Relaxed structures from a DFT study of the reaction GeH4(g) + H* → GeH3* + H2(g) (exchange with a surface group; the molecule's Ge atom gives one of its own H atoms to the leaving group, and takes the surface's) at a surface Si atom on H-covered Si(001)-2×1, strained by +1.5% in its plane

They can include metastable forms and reference structures, such as a clean host or a free molecule. Learned potentials proposed many of the starting structures, and made any amorphous part.

A slab (GeH52Si112), relaxed in r2SCAN+rVV10 with the first 64 atoms held:
165
Lattice="15.6054 0 0 0 15.6054 0 0 0 27.5" pbc="T T F"
H 1.951 0.807 6
H 5.852 0.807 6
H 9.753 0.807 6
H 13.655 0.807 6
H 1.951 3.094 6
H 5.852 3.094 6
H 9.753 3.094 6
H 13.655 3.094 6
H 1.951 4.708 6
H 5.852 4.708 6
H 9.753 4.708 6
H 13.655 4.708 6
H 1.951 6.996 6
H 5.852 6.996 6
H 9.753 6.996 6
H 13.655 6.996 6
H 1.951 8.61 6
H 5.852 8.61 6
H 9.753 8.61 6
H 13.655 8.61 6
H 1.951 10.897 6
H 5.852 10.897 6
H 9.753 10.897 6
H 13.655 10.897 6
H 1.951 12.511 6
H 5.852 12.511 6
H 9.753 12.511 6
H 13.655 12.511 6
H 1.951 14.798 6
H 5.852 14.798 6
H 9.753 14.798 6
H 13.655 14.798 6
Si 1.951 1.951 6.955
Si 5.852 1.951 6.955
Si 9.753 1.951 6.955
Si 13.655 1.951 6.955
Si 1.951 5.852 6.955
Si 5.852 5.852 6.955
Si 9.753 5.852 6.955
Si 13.655 5.852 6.955
Si 1.951 9.753 6.955
Si 5.852 9.753 6.955
Si 9.753 9.753 6.955
Si 13.655 9.753 6.955
Si 1.951 13.655 6.955
Si 5.852 13.655 6.955
Si 9.753 13.655 6.955
Si 13.655 13.655 6.955
Si 0 1.951 8.3
Si 3.901 1.951 8.3
Si 7.803 1.951 8.3
Si 11.704 1.951 8.3
Si 0 5.852 8.3
Si 3.901 5.852 8.3
Si 7.803 5.852 8.3
Si 11.704 5.852 8.3
Si 0 9.753 8.3
Si 3.901 9.753 8.3
Si 7.803 9.753 8.3
Si 11.704 9.753 8.3
Si 0 13.655 8.3
Si 3.901 13.655 8.3
Si 7.803 13.655 8.3
Si 11.704 13.655 8.3
Si 3.935 0 9.642
Si 7.769 0 9.642
Si 11.737 0 9.641
Si 15.572 0 9.642
Si 3.935 3.902 9.643
Si 7.769 3.902 9.643
Si 11.736 3.901 9.642
Si 15.573 3.901 9.642
Si 3.935 7.802 9.643
Si 7.769 7.802 9.643
Si 11.736 7.802 9.642
Si 15.573 7.802 9.642
Si 3.935 11.704 9.642
Si 7.769 11.704 9.642
Si 11.737 11.704 9.641
Si 15.573 11.705 9.641
Si 1.951 0 10.895
Si 9.753 0 10.895
Si 1.951 3.902 10.897
Si 9.753 3.902 10.897
Si 1.951 7.802 10.897
Si 9.753 7.802 10.897
Si 1.951 11.704 10.895
Si 9.753 11.705 10.895
Si 5.852 0 11.074
Si 13.655 0 11.072
Si 5.852 3.904 11.077
Si 13.655 3.9 11.071
Si 5.852 7.801 11.077
Si 13.655 7.803 11.072
Si 5.852 11.703 11.075
Si 13.655 11.706 11.07
Si 1.95 1.95 12.192
Si 9.754 1.95 12.192
Si 1.952 5.851 12.196
Si 9.751 5.852 12.196
Si 1.95 9.754 12.192
Si 9.754 9.754 12.192
Si 1.951 13.655 12.193
Si 9.753 13.655 12.193
Si 13.655 1.95 12.462
Si 5.852 1.951 12.464
Si 5.852 5.853 12.473
Si 13.655 5.85 12.459
Si 5.852 9.752 12.466
Si 13.655 9.756 12.458
Si 5.852 13.655 12.465
Si 13.655 13.655 12.463
Si 0.118 1.95 13.679
Si 7.923 1.95 13.679
Si 11.586 1.95 13.679
Si 3.781 1.95 13.68
Si 0.116 5.85 13.678
Si 3.78 5.852 13.692
Si 7.923 5.852 13.692
Si 11.588 5.85 13.678
Si 0.116 9.756 13.677
Si 3.78 9.754 13.683
Si 7.924 9.755 13.681
Si 11.588 9.756 13.676
Si 0.119 13.655 13.68
Si 3.781 13.655 13.682
Si 7.923 13.655 13.682
Si 11.585 13.655 13.68
Si 0.742 0 14.878
Si 3.157 0 14.878
Si 8.547 0 14.878
Si 10.962 0 14.878
Si 0.739 3.9 14.876
Si 3.153 3.898 14.88
Si 8.551 3.897 14.88
Si 10.965 3.9 14.877
Si 0.73 7.804 14.872
Si 3.142 7.806 14.877
Si 8.562 7.807 14.876
Si 10.974 7.804 14.872
Si 0.741 11.704 14.877
Si 3.156 11.704 14.879
Si 8.548 11.704 14.879
Si 10.963 11.704 14.877
H 5.856 5.971 16.182
H 0.228 0 16.28
H 3.671 0.001 16.281
H 8.033 0.001 16.28
H 11.476 0.001 16.28
H 0.224 3.9 16.278
H 3.66 3.886 16.284
H 8.044 3.882 16.284
H 11.48 3.9 16.279
H 0.218 7.804 16.274
H 3.629 7.82 16.288
H 8.075 7.824 16.287
H 11.486 7.805 16.275
H 0.226 11.703 16.279
H 3.669 11.704 16.282
H 8.035 11.703 16.282
H 11.478 11.703 16.279
Ge 5.886 6.245 17.682
H 5.831 7.746 17.921
H 4.683 5.579 18.334
H 7.172 5.681 18.266

A slab (GeH52Si112), relaxed in r2SCAN+rVV10 with the first 64 atoms held:
165
Lattice="15.6054 0 0 0 15.6054 0 0 0 27.5" pbc="T T F"
H 1.951 0.807 6
H 5.852 0.807 6
H 9.753 0.807 6
H 13.655 0.807 6
H 1.951 3.094 6
H 5.852 3.094 6
H 9.753 3.094 6
H 13.655 3.094 6
H 1.951 4.708 6
H 5.852 4.708 6
H 9.753 4.708 6
H 13.655 4.708 6
H 1.951 6.996 6
H 5.852 6.996 6
H 9.753 6.996 6
H 13.655 6.996 6
H 1.951 8.61 6
H 5.852 8.61 6
H 9.753 8.61 6
H 13.655 8.61 6
H 1.951 10.897 6
H 5.852 10.897 6
H 9.753 10.897 6
H 13.655 10.897 6
H 1.951 12.511 6
H 5.852 12.511 6
H 9.753 12.511 6
H 13.655 12.511 6
H 1.951 14.798 6
H 5.852 14.798 6
H 9.753 14.798 6
H 13.655 14.798 6
Si 1.951 1.951 6.955
Si 5.852 1.951 6.955
Si 9.753 1.951 6.955
Si 13.655 1.951 6.955
Si 1.951 5.852 6.955
Si 5.852 5.852 6.955
Si 9.753 5.852 6.955
Si 13.655 5.852 6.955
Si 1.951 9.753 6.955
Si 5.852 9.753 6.955
Si 9.753 9.753 6.955
Si 13.655 9.753 6.955
Si 1.951 13.655 6.955
Si 5.852 13.655 6.955
Si 9.753 13.655 6.955
Si 13.655 13.655 6.955
Si 0 1.951 8.3
Si 3.901 1.951 8.3
Si 7.803 1.951 8.3
Si 11.704 1.951 8.3
Si 0 5.852 8.3
Si 3.901 5.852 8.3
Si 7.803 5.852 8.3
Si 11.704 5.852 8.3
Si 0 9.753 8.3
Si 3.901 9.753 8.3
Si 7.803 9.753 8.3
Si 11.704 9.753 8.3
Si 0 13.655 8.3
Si 3.901 13.655 8.3
Si 7.803 13.655 8.3
Si 11.704 13.655 8.3
Si 3.935 0 9.642
Si 7.769 0 9.642
Si 11.737 0 9.642
Si 15.572 0 9.642
Si 3.935 3.901 9.642
Si 7.769 3.901 9.642
Si 11.737 3.901 9.641
Si 15.573 3.901 9.641
Si 3.935 7.803 9.643
Si 7.769 7.803 9.643
Si 11.736 7.803 9.642
Si 15.573 7.803 9.642
Si 3.935 11.704 9.643
Si 7.769 11.704 9.643
Si 11.736 11.704 9.642
Si 15.573 11.704 9.642
Si 1.95 0 10.896
Si 9.754 0.001 10.896
Si 1.951 3.901 10.896
Si 9.753 3.901 10.896
Si 1.951 7.803 10.897
Si 9.753 7.804 10.897
Si 1.951 11.703 10.897
Si 9.753 11.704 10.897
Si 5.852 0 11.074
Si 13.655 0.001 11.072
Si 5.852 3.902 11.075
Si 13.655 3.9 11.071
Si 5.852 7.804 11.077
Si 13.655 7.803 11.072
Si 5.852 11.702 11.077
Si 13.655 11.705 11.071
Si 1.95 1.951 12.193
Si 9.753 1.951 12.193
Si 1.95 5.851 12.192
Si 9.754 5.852 12.192
Si 1.952 9.754 12.196
Si 9.752 9.754 12.196
Si 1.95 13.655 12.192
Si 9.754 13.655 12.192
Si 5.852 1.951 12.465
Si 13.655 1.95 12.463
Si 13.654 5.849 12.458
Si 5.852 5.853 12.466
Si 5.852 9.752 12.473
Si 13.655 9.755 12.459
Si 5.852 13.654 12.464
Si 13.655 13.656 12.462
Si 0.119 1.951 13.681
Si 3.781 1.951 13.682
Si 7.923 1.951 13.682
Si 11.585 1.951 13.681
Si 0.116 5.849 13.677
Si 11.588 5.849 13.677
Si 3.78 5.851 13.682
Si 7.924 5.851 13.682
Si 0.116 9.755 13.678
Si 3.78 9.753 13.692
Si 7.924 9.753 13.691
Si 11.588 9.755 13.678
Si 0.118 13.656 13.68
Si 3.781 13.656 13.68
Si 7.923 13.656 13.679
Si 11.586 13.656 13.679
Si 0.741 0 14.879
Si 3.156 0 14.878
Si 8.547 0 14.878
Si 10.962 0 14.878
Si 0.741 3.901 14.879
Si 3.156 3.901 14.88
Si 8.548 3.901 14.88
Si 10.963 3.901 14.878
Si 0.729 7.801 14.872
Si 3.141 7.799 14.877
Si 8.562 7.799 14.876
Si 10.973 7.802 14.872
Si 0.738 11.705 14.878
Si 3.152 11.708 14.879
Si 8.551 11.709 14.879
Si 10.965 11.705 14.876
H 5.829 9.608 16.167
H 0.227 0 16.281
H 3.67 0 16.281
H 11.476 0 16.28
H 0.225 3.902 16.28
H 3.668 3.902 16.282
H 8.035 3.902 16.282
H 11.478 3.903 16.28
H 0.217 7.8 16.275
H 3.628 7.783 16.288
H 8.074 7.784 16.287
H 11.485 7.801 16.275
H 0.224 11.705 16.28
H 3.66 11.722 16.283
H 8.044 11.722 16.283
H 11.48 11.706 16.278
H 8.034 15.604 16.281
Ge 5.839 9.381 17.675
H 5.852 7.887 17.956
H 4.593 10.007 18.285
H 7.084 10.024 18.267

A slab (GeH52Si112), relaxed in r2SCAN+rVV10 with the first 64 atoms held:
165
Lattice="15.6054 0 0 0 15.6054 0 0 0 27.5" pbc="T T F"
H 1.951 0.807 6
H 5.852 0.807 6
H 9.753 0.807 6
H 13.655 0.807 6
H 1.951 3.094 6
H 5.852 3.094 6
H 9.753 3.094 6
H 13.655 3.094 6
H 1.951 4.708 6
H 5.852 4.708 6
H 9.753 4.708 6
H 13.655 4.708 6
H 1.951 6.996 6
H 5.852 6.996 6
H 9.753 6.996 6
H 13.655 6.996 6
H 1.951 8.61 6
H 5.852 8.61 6
H 9.753 8.61 6
H 13.655 8.61 6
H 1.951 10.897 6
H 5.852 10.897 6
H 9.753 10.897 6
H 13.655 10.897 6
H 1.951 12.511 6
H 5.852 12.511 6
H 9.753 12.511 6
H 13.655 12.511 6
H 1.951 14.798 6
H 5.852 14.798 6
H 9.753 14.798 6
H 13.655 14.798 6
Si 1.951 1.951 6.955
Si 5.852 1.951 6.955
Si 9.753 1.951 6.955
Si 13.655 1.951 6.955
Si 1.951 5.852 6.955
Si 5.852 5.852 6.955
Si 9.753 5.852 6.955
Si 13.655 5.852 6.955
Si 1.951 9.753 6.955
Si 5.852 9.753 6.955
Si 9.753 9.753 6.955
Si 13.655 9.753 6.955
Si 1.951 13.655 6.955
Si 5.852 13.655 6.955
Si 9.753 13.655 6.955
Si 13.655 13.655 6.955
Si 0 1.951 8.3
Si 3.901 1.951 8.3
Si 7.803 1.951 8.3
Si 11.704 1.951 8.3
Si 0 5.852 8.3
Si 3.901 5.852 8.3
Si 7.803 5.852 8.3
Si 11.704 5.852 8.3
Si 0 9.753 8.3
Si 3.901 9.753 8.3
Si 7.803 9.753 8.3
Si 11.704 9.753 8.3
Si 0 13.655 8.3
Si 3.901 13.655 8.3
Si 7.803 13.655 8.3
Si 11.704 13.655 8.3
Si 3.935 0 9.642
Si 7.769 0 9.642
Si 11.737 0 9.641
Si 15.573 0 9.641
Si 3.935 3.901 9.642
Si 7.769 3.901 9.642
Si 11.737 3.901 9.642
Si 15.572 3.901 9.642
Si 3.935 7.803 9.643
Si 7.769 7.803 9.643
Si 11.736 7.803 9.642
Si 15.573 7.803 9.642
Si 3.935 11.704 9.643
Si 7.769 11.704 9.643
Si 11.736 11.704 9.642
Si 15.573 11.704 9.642
Si 1.951 0 10.895
Si 9.753 0.001 10.895
Si 1.951 3.901 10.896
Si 9.753 3.901 10.896
Si 1.951 7.803 10.897
Si 9.753 7.803 10.897
Si 1.951 11.703 10.898
Si 9.753 11.703 10.897
Si 5.852 -0.001 11.075
Si 13.655 0.002 11.07
Si 5.852 3.901 11.074
Si 13.655 3.901 11.072
Si 5.852 7.805 11.078
Si 13.655 7.801 11.071
Si 5.852 11.703 11.077
Si 13.655 11.704 11.072
Si 1.951 1.951 12.193
Si 9.753 1.951 12.193
Si 1.95 5.852 12.192
Si 9.754 5.852 12.192
Si 1.953 9.753 12.196
Si 9.751 9.753 12.196
Si 1.95 13.656 12.192
Si 9.754 13.656 12.192
Si 5.852 1.951 12.465
Si 13.655 1.951 12.463
Si 5.852 5.853 12.465
Si 13.655 5.851 12.462
Si 5.852 9.755 12.474
Si 13.654 9.751 12.459
Si 5.852 13.654 12.467
Si 13.655 13.658 12.458
Si 0.119 1.951 13.68
Si 3.781 1.951 13.682
Si 7.923 1.951 13.682
Si 11.585 1.951 13.681
Si 0.118 5.851 13.68
Si 3.781 5.852 13.681
Si 7.923 5.851 13.68
Si 11.586 5.851 13.679
Si 0.116 9.751 13.677
Si 3.78 9.753 13.692
Si 7.923 9.753 13.692
Si 11.588 9.751 13.677
Si 0.116 13.658 13.677
Si 3.78 13.656 13.683
Si 7.924 13.656 13.681
Si 11.588 13.658 13.677
Si 0.741 0 14.878
Si 3.156 0.001 14.88
Si 8.548 0 14.879
Si 10.963 0 14.878
Si 0.742 3.901 14.878
Si 3.157 3.902 14.879
Si 8.547 3.901 14.879
Si 10.962 3.901 14.878
Si 0.739 7.802 14.877
Si 3.153 7.799 14.881
Si 8.551 7.799 14.88
Si 10.966 7.802 14.877
Si 0.73 11.705 14.871
Si 3.141 11.707 14.877
Si 8.563 11.708 14.874
Si 10.974 11.705 14.871
H 5.867 9.859 16.186
H 0.226 -0.001 16.28
H 3.668 0.002 16.283
H 11.478 -0.001 16.28
H 0.228 3.901 16.28
H 3.67 3.903 16.281
H 8.034 3.902 16.281
H 11.476 3.902 16.28
H 0.224 7.802 16.279
H 3.66 7.788 16.285
H 8.045 7.786 16.284
H 11.481 7.802 16.279
H 0.219 11.705 16.275
H 3.626 11.721 16.288
H 8.077 11.724 16.286
H 11.483 11.705 16.276
H 8.034 15.604 16.282
Ge 5.881 10.171 17.679
H 5.829 11.677 17.877
H 4.666 9.525 18.329
H 7.157 9.619 18.297

A slab (GeH50Si112), relaxed in r2SCAN+rVV10 with the first 64 atoms held:
163
Lattice="15.6054 0 0 0 15.6054 0 0 0 27.5" pbc="T T F"
H 1.951 0.807 6
H 5.852 0.807 6
H 9.753 0.807 6
H 13.655 0.807 6
H 1.951 3.094 6
H 5.852 3.094 6
H 9.753 3.094 6
H 13.655 3.094 6
H 1.951 4.708 6
H 5.852 4.708 6
H 9.753 4.708 6
H 13.655 4.708 6
H 1.951 6.996 6
H 5.852 6.996 6
H 9.753 6.996 6
H 13.655 6.996 6
H 1.951 8.61 6
H 5.852 8.61 6
H 9.753 8.61 6
H 13.655 8.61 6
H 1.951 10.897 6
H 5.852 10.897 6
H 9.753 10.897 6
H 13.655 10.897 6
H 1.951 12.511 6
H 5.852 12.511 6
H 9.753 12.511 6
H 13.655 12.511 6
H 1.951 14.798 6
H 5.852 14.798 6
H 9.753 14.798 6
H 13.655 14.798 6
Si 1.951 1.951 6.955
Si 5.852 1.951 6.955
Si 9.753 1.951 6.955
Si 13.655 1.951 6.955
Si 1.951 5.852 6.955
Si 5.852 5.852 6.955
Si 9.753 5.852 6.955
Si 13.655 5.852 6.955
Si 1.951 9.753 6.955
Si 5.852 9.753 6.955
Si 9.753 9.753 6.955
Si 13.655 9.753 6.955
Si 1.951 13.655 6.955
Si 5.852 13.655 6.955
Si 9.753 13.655 6.955
Si 13.655 13.655 6.955
Si 0 1.951 8.3
Si 3.901 1.951 8.3
Si 7.803 1.951 8.3
Si 11.704 1.951 8.3
Si 0 5.852 8.3
Si 3.901 5.852 8.3
Si 7.803 5.852 8.3
Si 11.704 5.852 8.3
Si 0 9.753 8.3
Si 3.901 9.753 8.3
Si 7.803 9.753 8.3
Si 11.704 9.753 8.3
Si 0 13.655 8.3
Si 3.901 13.655 8.3
Si 7.803 13.655 8.3
Si 11.704 13.655 8.3
Si 3.934 0 9.642
Si 7.77 0 9.642
Si 11.737 0 9.642
Si 15.572 0 9.643
Si 3.934 3.901 9.642
Si 7.769 3.901 9.642
Si 11.737 3.901 9.642
Si 15.572 3.901 9.642
Si 3.934 7.803 9.642
Si 7.769 7.803 9.642
Si 11.737 7.803 9.642
Si 15.572 7.803 9.643
Si 3.934 11.704 9.642
Si 7.77 11.704 9.642
Si 11.738 11.705 9.641
Si 15.573 11.704 9.642
Si 1.951 0 10.897
Si 9.753 0 10.897
Si 1.951 3.901 10.897
Si 9.754 3.9 10.895
Si 1.951 7.803 10.897
Si 9.753 7.803 10.897
Si 1.951 11.704 10.897
Si 9.755 11.706 10.894
Si 5.852 0 11.074
Si 13.654 0 11.075
Si 5.852 3.902 11.074
Si 13.654 3.901 11.073
Si 5.851 7.803 11.074
Si 13.654 7.803 11.074
Si 5.852 11.704 11.074
Si 13.655 11.705 11.073
Si 1.95 1.951 12.194
Si 9.753 1.951 12.193
Si 1.95 5.852 12.194
Si 9.753 5.851 12.192
Si 1.951 9.753 12.194
Si 9.756 9.756 12.189
Si 1.95 13.654 12.194
Si 9.753 13.655 12.193
Si 5.851 1.951 12.464
Si 13.654 1.951 12.465
Si 5.85 5.853 12.465
Si 13.654 5.851 12.463
Si 5.851 9.752 12.464
Si 13.654 9.754 12.464
Si 5.851 13.655 12.464
Si 13.654 13.654 12.465
Si 0.119 1.95 13.682
Si 3.782 1.951 13.682
Si 7.921 1.951 13.681
Si 11.583 1.951 13.683
Si 11.583 5.85 13.681
Si 0.118 5.851 13.681
Si 3.781 5.852 13.684
Si 7.922 5.853 13.679
Si 0.118 9.754 13.681
Si 3.782 9.753 13.685
Si 7.925 9.754 13.673
Si 11.584 9.756 13.681
Si 0.119 13.654 13.682
Si 3.782 13.654 13.682
Si 7.921 13.655 13.68
Si 11.583 13.654 13.683
Si 0.743 0 14.879
Si 3.158 0 14.879
Si 8.545 0 14.878
Si 10.96 0 14.879
Si 0.743 3.901 14.879
Si 3.158 3.901 14.88
Si 8.543 3.902 14.879
Si 10.958 3.901 14.88
Si 0.739 7.802 14.877
Si 3.153 7.802 14.88
Si 8.543 7.805 14.879
Si 10.957 7.802 14.873
Si 0.743 11.704 14.879
Si 3.158 11.704 14.88
Si 8.543 11.703 14.877
Si 10.958 11.704 14.881
H 0.229 0 16.281
H 3.672 0.001 16.282
H 8.03 0 16.28
H 11.472 0 16.282
H 0.228 3.901 16.281
H 3.672 3.901 16.282
H 8.028 3.897 16.281
H 11.472 3.903 16.283
H 0.226 7.802 16.279
H 3.656 7.801 16.286
H 11.464 7.803 16.278
H 0.229 11.703 16.282
H 3.672 11.705 16.283
H 8.026 11.704 16.278
H 11.471 11.703 16.283
Ge 7.734 7.85 17.109
H 6.219 8.046 17.119
H 8.06 6.547 17.836
H 8.372 9.004 17.879
